Relaxed crystal structures

Zr3S4 (Cmmm), relaxed in r2SCAN+rVV10:
{"group": "Cmmm", "cell": {"a": 7.32, "b": 10.169, "c": 3.662}, "sites": [["Zr", "2a", 0, 0, 0], ["Zr", "4f", 0.25, 0.25, 0.5], ["S", "4h", 0.2545, 0, 0.5], ["S", "4i", 0, 0.2607, 0]]}

Zr3Pb2B4 (P-3m1), relaxed in r2SCAN+rVV10:
{"group": "P-3m1", "cell": {"a": 3.237, "c": 15.161}, "sites": [["Zr", "1a", 0, 0, 0], ["Zr", "2c", 0, 0, 0.2267], ["B", "2d", "1/3", "2/3", 0.1159], ["B", "2d", "1/3", "2/3", 0.8836], ["Pb", "2d", "1/3", "2/3", 0.399]]}

Zr3Tl2B4 (P-3m1), relaxed in r2SCAN+rVV10:
{"group": "P-3m1", "cell": {"a": 3.223, "c": 14.776}, "sites": [["Zr", "1a", 0, 0, 0], ["Zr", "2c", 0, 0, 0.2332], ["B", "2d", "1/3", "2/3", 0.1193], ["B", "2d", "1/3", "2/3", 0.8806], ["Tl", "2d", "1/3", "2/3", 0.4073]]}

Zr3Tl2B4 (P-6m2), relaxed in r2SCAN+rVV10:
{"group": "P-6m2", "cell": {"a": 3.221, "c": 14.834}, "sites": [["Zr", "1a", 0, 0, 0], ["Zr", "2g", 0, 0, 0.2327], ["B", "2h", "1/3", "2/3", 0.1187], ["B", "2i", "2/3", "1/3", 0.1191], ["Tl", "2h", "1/3", "2/3", 0.4031]]}

Zr3B4Bi2 (P-3m1), relaxed in r2SCAN+rVV10:
{"group": "P-3m1", "cell": {"a": 3.246, "c": 15.902}, "sites": [["Zr", "1a", 0, 0, 0], ["Zr", "2c", 0, 0, 0.2167], ["B", "2d", "1/3", "2/3", 0.1101], ["B", "2d", "1/3", "2/3", 0.8892], ["Bi", "2d", "1/3", "2/3", 0.3779]]}

Zr5PbB8Bi (P3m1), relaxed in r2SCAN+rVV10:
{"group": "P3m1", "cell": {"a": 3.207, "c": 22.912}, "sites": [["Zr", "1a", 0, 0, 0], ["Zr", "1a", 0, 0, 0.1539], ["Zr", "1a", 0, 0, 0.8463], ["Zr", "1a", 0, 0, 0.3045], ["Zr", "1a", 0, 0, 0.6953], ["B", "1b", "1/3", "2/3", 0.0769], ["B", "1c", "2/3", "1/3", 0.077], ["B", "1b", "1/3", "2/3", 0.9231], ["B", "1c", "2/3", "1/3", 0.9232], ["B", "1b", "1/3", "2/3", 0.2307], ["B", "1c", "2/3", "1/3", 0.2311], ["B", "1b", "1/3", "2/3", 0.7691], ["B", "1c", "2/3", "1/3", 0.7695], ["Pb", "1b", "1/3", "2/3", 0.4225], ["Bi", "1c", "2/3", "1/3", 0.5817]]}

Zr5PbB8Bi (P3m1), relaxed in r2SCAN+rVV10:
{"group": "P3m1", "cell": {"a": 3.206, "c": 23.175}, "sites": [["Zr", "1a", 0, 0, 0], ["Zr", "1a", 0, 0, 0.1522], ["Zr", "1a", 0, 0, 0.8481], ["Zr", "1a", 0, 0, 0.3011], ["Zr", "1a", 0, 0, 0.6986], ["B", "1b", "1/3", "2/3", 0.0761], ["B", "1c", "2/3", "1/3", 0.0762], ["B", "1b", "1/3", "2/3", 0.924], ["B", "1c", "2/3", "1/3", 0.924], ["B", "1b", "1/3", "2/3", 0.2281], ["B", "1c", "2/3", "1/3", 0.2285], ["B", "1b", "1/3", "2/3", 0.7721], ["B", "1c", "2/3", "1/3", 0.7717], ["Pb", "1b", "1/3", "2/3", 0.4183], ["Bi", "1b", "1/3", "2/3", 0.5865]]}

NaZr2B5 (R-3m), relaxed in r2SCAN+rVV10:
{"group": "R-3m", "cell": {"a": 3.168, "c": 64.723}, "sites": [["Zr", "6c", 0, 0, 0.0274], ["Zr", "6c", 0, 0, 0.082], ["Na", "6c", 0, 0, 0.1395], ["B", "6c", 0, 0, 0.3333], ["B", "6c", 0, 0, 0.388], ["B", "6c", 0, 0, 0.2786], ["B", "6c", 0, 0, 0.442], ["B", "6c", 0, 0, 0.2247]]}

Zr6TlB10Bi (P3m1), relaxed in r2SCAN+rVV10:
{"group": "P3m1", "cell": {"a": 3.196, "c": 26.14}, "sites": [["Zr", "1a", 0, 0, 0.0675], ["Zr", "1a", 0, 0, 0.9331], ["Zr", "1a", 0, 0, 0.2028], ["Zr", "1a", 0, 0, 0.798], ["Zr", "1a", 0, 0, 0.3346], ["Zr", "1a", 0, 0, 0.6655], ["B", "1b", "1/3", "2/3", 0.0003], ["B", "1c", "2/3", "1/3", 0.0003], ["B", "1b", "1/3", "2/3", 0.1351], ["B", "1c", "2/3", "1/3", 0.1351], ["B", "1b", "1/3", "2/3", 0.8655], ["B", "1c", "2/3", "1/3", 0.8655], ["B", "1b", "1/3", "2/3", 0.2703], ["B", "1c", "2/3", "1/3", 0.2704], ["B", "1b", "1/3", "2/3", 0.7306], ["B", "1c", "2/3", "1/3", 0.7303], ["Tl", "1b", "1/3", "2/3", 0.4331], ["Bi", "1b", "1/3", "2/3", 0.5663]]}

Zr5TlB8Bi (P3m1), relaxed in r2SCAN+rVV10:
{"group": "P3m1", "cell": {"a": 3.202, "c": 22.591}, "sites": [["Zr", "1a", 0, 0, 0], ["Zr", "1a", 0, 0, 0.1562], ["Zr", "1a", 0, 0, 0.8441], ["Zr", "1a", 0, 0, 0.3088], ["Zr", "1a", 0, 0, 0.6907], ["B", "1b", "1/3", "2/3", 0.0781], ["B", "1c", "2/3", "1/3", 0.0781], ["B", "1b", "1/3", "2/3", 0.922], ["B", "1c", "2/3", "1/3", 0.922], ["B", "1b", "1/3", "2/3", 0.2343], ["B", "1c", "2/3", "1/3", 0.2345], ["B", "1b", "1/3", "2/3", 0.7661], ["B", "1c", "2/3", "1/3", 0.7657], ["Tl", "1b", "1/3", "2/3", 0.4226], ["Bi", "1b", "1/3", "2/3", 0.5762]]}

Zr5InB8Bi (P3m1), relaxed in r2SCAN+rVV10:
{"group": "P3m1", "cell": {"a": 3.199, "c": 22.379}, "sites": [["Zr", "1a", 0, 0, 0], ["Zr", "1a", 0, 0, 0.1576], ["Zr", "1a", 0, 0, 0.8426], ["Zr", "1a", 0, 0, 0.3122], ["Zr", "1a", 0, 0, 0.6876], ["B", "1b", "1/3", "2/3", 0.0787], ["B", "1c", "2/3", "1/3", 0.0789], ["B", "1b", "1/3", "2/3", 0.9212], ["B", "1c", "2/3", "1/3", 0.9213], ["B", "1b", "1/3", "2/3", 0.2365], ["B", "1c", "2/3", "1/3", 0.2369], ["B", "1b", "1/3", "2/3", 0.7637], ["B", "1c", "2/3", "1/3", 0.7635], ["In", "1b", "1/3", "2/3", 0.424], ["Bi", "1b", "1/3", "2/3", 0.5726]]}

Zr5InB8Sb (P3m1), relaxed in r2SCAN+rVV10:
{"group": "P3m1", "cell": {"a": 3.195, "c": 21.853}, "sites": [["Zr", "1a", 0, 0, 0], ["Zr", "1a", 0, 0, 0.1615], ["Zr", "1a", 0, 0, 0.839], ["Zr", "1a", 0, 0, 0.3203], ["Zr", "1a", 0, 0, 0.6795], ["B", "1b", "1/3", "2/3", 0.0808], ["B", "1c", "2/3", "1/3", 0.0809], ["B", "1b", "1/3", "2/3", 0.9194], ["B", "1c", "2/3", "1/3", 0.9194], ["B", "1b", "1/3", "2/3", 0.2424], ["B", "1c", "2/3", "1/3", 0.2429], ["B", "1b", "1/3", "2/3", 0.758], ["B", "1c", "2/3", "1/3", 0.7576], ["In", "1b", "1/3", "2/3", 0.4326], ["Sb", "1b", "1/3", "2/3", 0.5693]]}

Zr5SnB8Bi (P3m1), relaxed in r2SCAN+rVV10:
{"group": "P3m1", "cell": {"a": 3.198, "c": 22.913}, "sites": [["Zr", "1a", 0, 0, 0], ["Zr", "1a", 0, 0, 0.1542], ["Zr", "1a", 0, 0, 0.8461], ["Zr", "1a", 0, 0, 0.3051], ["Zr", "1a", 0, 0, 0.6947], ["B", "1b", "1/3", "2/3", 0.0771], ["B", "1c", "2/3", "1/3", 0.0771], ["B", "1b", "1/3", "2/3", 0.923], ["B", "1c", "2/3", "1/3", 0.923], ["B", "1b", "1/3", "2/3", 0.231], ["B", "1c", "2/3", "1/3", 0.2313], ["B", "1b", "1/3", "2/3", 0.7691], ["B", "1c", "2/3", "1/3", 0.7688], ["Sn", "1b", "1/3", "2/3", 0.4181], ["Bi", "1b", "1/3", "2/3", 0.5807]]}

Zr5TlB8Bi (P3m1), relaxed in r2SCAN+rVV10:
{"group": "P3m1", "cell": {"a": 3.206, "c": 44.935}, "sites": [["Zr", "1a", 0, 0, 0.0884], ["Zr", "1a", 0, 0, 0.1652], ["Zr", "1a", 0, 0, 0.2437], ["Zr", "1a", 0, 0, 0.3221], ["Zr", "1a", 0, 0, 0.3992], ["Zr", "1a", 0, 0, 0.9115], ["Zr", "1a", 0, 0, 0.8347], ["Zr", "1a", 0, 0, 0.7562], ["Zr", "1a", 0, 0, 0.6779], ["Zr", "1a", 0, 0, 0.6008], ["B", "1b", "1/3", "2/3", 0.1261], ["B", "1c", "2/3", "1/3", 0.1259], ["B", "1b", "1/3", "2/3", 0.2045], ["B", "1c", "2/3", "1/3", 0.2044], ["B", "1b", "1/3", "2/3", 0.2829], ["B", "1c", "2/3", "1/3", 0.2829], ["B", "1b", "1/3", "2/3", 0.3613], ["B", "1c", "2/3", "1/3", 0.3615], ["B", "1b", "1/3", "2/3", 0.8739], ["B", "1c", "2/3", "1/3", 0.874], ["B", "1b", "1/3", "2/3", 0.7955], ["B", "1c", "2/3", "1/3", 0.7955], ["B", "1b", "1/3", "2/3", 0.717], ["B", "1c", "2/3", "1/3", 0.717], ["B", "1b", "1/3", "2/3", 0.6385], ["B", "1c", "2/3", "1/3", 0.6387], ["Tl", "1b", "1/3", "2/3", 0.032], ["Tl", "1b", "1/3", "2/3", 0.9679], ["Bi", "1b", "1/3", "2/3", 0.4567], ["Bi", "1c", "2/3", "1/3", 0.5433]]}

Zr5TlB8Bi (P-6m2), relaxed in r2SCAN+rVV10:
{"group": "P-6m2", "cell": {"a": 3.208, "c": 44.972}, "sites": [["Zr", "2g", 0, 0, 0.0565], ["Zr", "2g", 0, 0, 0.133], ["Zr", "2g", 0, 0, 0.2114], ["Zr", "2g", 0, 0, 0.2896], ["Zr", "2g", 0, 0, 0.3668], ["B", "2h", "1/3", "2/3", 0.0939], ["B", "2i", "2/3", "1/3", 0.0937], ["B", "2h", "1/3", "2/3", 0.1722], ["B", "2i", "2/3", "1/3", 0.1722], ["B", "2h", "1/3", "2/3", 0.2505], ["B", "2i", "2/3", "1/3", 0.2505], ["B", "2h", "1/3", "2/3", 0.3288], ["B", "2i", "2/3", "1/3", 0.329], ["Tl", "1c", "1/3", "2/3", 0], ["Tl", "1d", "1/3", "2/3", 0.5], ["Bi", "2h", "1/3", "2/3", 0.4235]]}
